Relaxed crystal structures

ScTaRu2 (Fm-3m), relaxed in PBEsol:
{"group": "Fm-3m", "cell": {"a": 6.287}, "sites": [["Sc", "4a", 0, 0, 0], ["Ta", "4b", 0.5, 0.5, 0.5], ["Ru", "8c", 0.25, 0.25, 0.25]]}

Sc3Ru2Au (P4/mmm), relaxed in r2SCAN:
{"group": "P4/mmm", "cell": {"a": 3.267, "c": 9.676}, "sites": [["Sc", "1a", 0, 0, 0], ["Sc", "2g", 0, 0, 0.3164], ["Ru", "2h", 0.5, 0.5, 0.1667], ["Au", "1d", 0.5, 0.5, 0.5]]}

Sc2MgZn3 (P-3m1), relaxed in r2SCAN:
{"group": "P-3m1", "cell": {"a": 4.651, "c": 11.435}, "sites": [["Sc", "1a", 0, 0, 0], ["Sc", "1b", 0, 0, 0.5], ["Sc", "2d", "1/3", "2/3", 0.1717], ["Mg", "2d", "1/3", "2/3", 0.666], ["Zn", "2c", 0, 0, 0.2501], ["Zn", "2d", "1/3", "2/3", 0.4187], ["Zn", "2d", "1/3", "2/3", 0.9176]]}

Sc5Ir2Ga5 (Immm), relaxed in r2SCAN:
{"group": "Immm", "cell": {"a": 4.406, "b": 8.71, "c": 11.279}, "sites": [["Sc", "2a", 0, 0, 0], ["Sc", "8l", 0, 0.3125, 0.1475], ["Ir", "4j", 0.5, 0, 0.1568], ["Ga", "2c", 0.5, 0.5, 0], ["Ga", "4h", 0, 0.2901, 0.5], ["Ga", "4i", 0, 0, 0.2605]]}

Sc3Ru2Au (P-3m1), relaxed in r2SCAN:
{"group": "P-3m1", "cell": {"a": 4.586, "c": 5.635}, "sites": [["Au", "1a", 0, 0, 0], ["Ru", "2d", "1/3", "2/3", 0.3324], ["Sc", "1b", 0, 0, 0.5], ["Sc", "2d", "1/3", "2/3", 0.818]]}

Sc2MgZn3 (P4/mmm), relaxed in r2SCAN:
{"group": "P4/mmm", "cell": {"a": 3.302, "c": 9.952}, "sites": [["Mg", "1a", 0, 0, 0], ["Sc", "2g", 0, 0, 0.3329], ["Zn", "2h", 0.5, 0.5, 0.1664], ["Zn", "1d", 0.5, 0.5, 0.5]]}
